Relaxed structures from a DFT study of Mo(PF3)6 adsorbed on Si-terminated tetragonal MoSi2(112) precovered with 15.7 Si per nm²

They can include metastable forms and reference structures, such as a clean host or a free molecule. Learned potentials proposed many of the starting structures, and made any amorphous part.

A slab (Mo32Si106), relaxed in rev-vdW-DF2 with the first 64 atoms held:
138
Lattice="12.8556 0 0 -0.0108 12.8556 0 0 0 32.5" pbc="T T F"
Si 0.033 0.033 6
Si 6.461 0.033 6
Si 3.244 3.247 6
Si 9.672 3.247 6
Si 0.028 6.461 6
Si 6.456 6.461 6
Si 3.239 9.675 6
Si 9.667 9.675 6
Si 4.03 0.817 6.672
Si 10.458 0.817 6.672
Si 0.814 4.031 6.672
Si 7.242 4.031 6.672
Si 4.025 7.245 6.672
Si 10.453 7.245 6.672
Si 0.808 10.459 6.672
Si 7.236 10.459 6.672
Mo 1.63 1.631 7.321
Mo 8.058 1.631 7.321
Mo 4.841 4.845 7.321
Mo 11.269 4.845 7.321
Mo 1.624 8.059 7.321
Mo 8.052 8.059 7.321
Mo 4.836 11.273 7.321
Mo 11.263 11.273 7.321
Si 5.657 2.445 7.968
Si 12.085 2.445 7.968
Si 2.44 5.659 7.968
Si 8.868 5.659 7.968
Si 5.652 8.873 7.968
Si 12.079 8.873 7.968
Si 2.435 12.087 7.968
Si 8.863 12.087 7.968
Si 0.015 0.015 8.641
Si 6.443 0.015 8.641
Si 3.226 3.229 8.641
Si 9.654 3.229 8.641
Si 0.01 6.443 8.641
Si 6.438 6.443 8.641
Si 3.221 9.657 8.641
Si 9.649 9.657 8.641
Mo 4.042 0.829 9.289
Mo 10.47 0.829 9.289
Mo 0.826 4.043 9.289
Mo 7.253 4.043 9.289
Mo 4.037 7.257 9.289
Mo 10.465 7.257 9.289
Mo 0.82 10.471 9.289
Mo 7.248 10.471 9.289
Si 1.642 1.643 9.937
Si 8.069 1.643 9.937
Si 4.853 4.857 9.937
Si 11.281 4.857 9.937
Si 1.636 8.071 9.937
Si 8.064 8.071 9.937
Si 4.847 11.285 9.937
Si 11.275 11.285 9.937
Si 5.639 2.427 10.609
Si 12.066 2.427 10.609
Si 2.422 5.641 10.609
Si 8.85 5.641 10.609
Si 5.633 8.855 10.609
Si 12.061 8.855 10.609
Si 2.417 12.069 10.609
Si 8.845 12.069 10.609
Mo 6.452 6.435 11.247
Mo 0.023 0.009 11.273
Mo 6.434 0.027 11.29
Mo 3.226 3.232 11.303
Mo 9.666 3.25 11.269
Mo 0.012 6.451 11.318
Mo 3.233 9.664 11.3
Mo 9.656 9.672 11.334
Si 7.305 4.011 11.815
Si 4.054 0.827 11.932
Si 10.468 0.844 11.885
Si 0.815 4.026 11.892
Si 4.035 7.266 11.887
Si 10.486 7.287 11.933
Si 0.864 10.455 11.881
Si 7.25 10.453 11.874
Si 1.591 1.593 12.519
Si 4.721 4.88 12.505
Si 8.015 8.002 12.524
Si 11.197 11.32 12.546
Si 8.035 1.641 12.571
Si 1.602 8.025 12.573
Si 4.864 11.227 12.63
Si 11.29 4.818 12.65
Mo 12.039 2.363 13.218
Mo 5.671 2.471 13.22
Mo 2.365 5.646 13.23
Mo 5.663 8.764 13.196
Mo 8.768 12.112 13.202
Mo 8.919 5.698 13.264
Mo 12.125 8.901 13.335
Mo 2.471 12.05 13.324
Si 9.641 3.274 13.842
Si 6.381 0.104 13.896
Si 3.295 9.566 13.851
Si 3.202 3.367 13.997
Si 6.612 4.898 13.963
Si 12.824 6.418 13.973
Si 9.586 9.853 14.006
Si 0.188 11.212 14.191
Si 10.736 0.463 14.443
Si 4.469 6.745 14.37
Si 3.72 1.073 14.55
Si 0.693 4.002 14.469
Si 7.05 10.525 14.454
Si 10.47 7.268 14.616
Si 0.714 0.8 14.67
Si 7.273 7.251 14.793
Si 7.512 2.554 15.1
Si 1.326 8.696 15.111
Si 8.336 0.389 15.543
Si 3.795 11.254 15.589
Si 4.947 3.369 15.657
Si 5.045 9.091 15.726
Si 11.256 9.826 15.679
Si 11.229 2.809 15.789
Si 9.612 4.775 15.783
Si 2.118 6.524 15.79
Si 8.625 8.81 16.038
Si 5.99 5.584 16.273
Si 1.685 10.816 16.343
Si 5.771 12.455 16.281
Si 11.597 5.989 16.427
Si 11.828 12.072 16.388
Si 1.686 1.345 16.833
Si 0.537 3.498 16.765
Si 4.222 7.109 16.829
Si 10.206 0.886 16.914
Si 4.172 1.421 16.881
Si 6.819 10.297 16.858
Si 7.688 4.007 17.077
Si 10.572 8.037 17.119
Si 0.763 5.7 17.666
Si 0.739 12.254 17.91
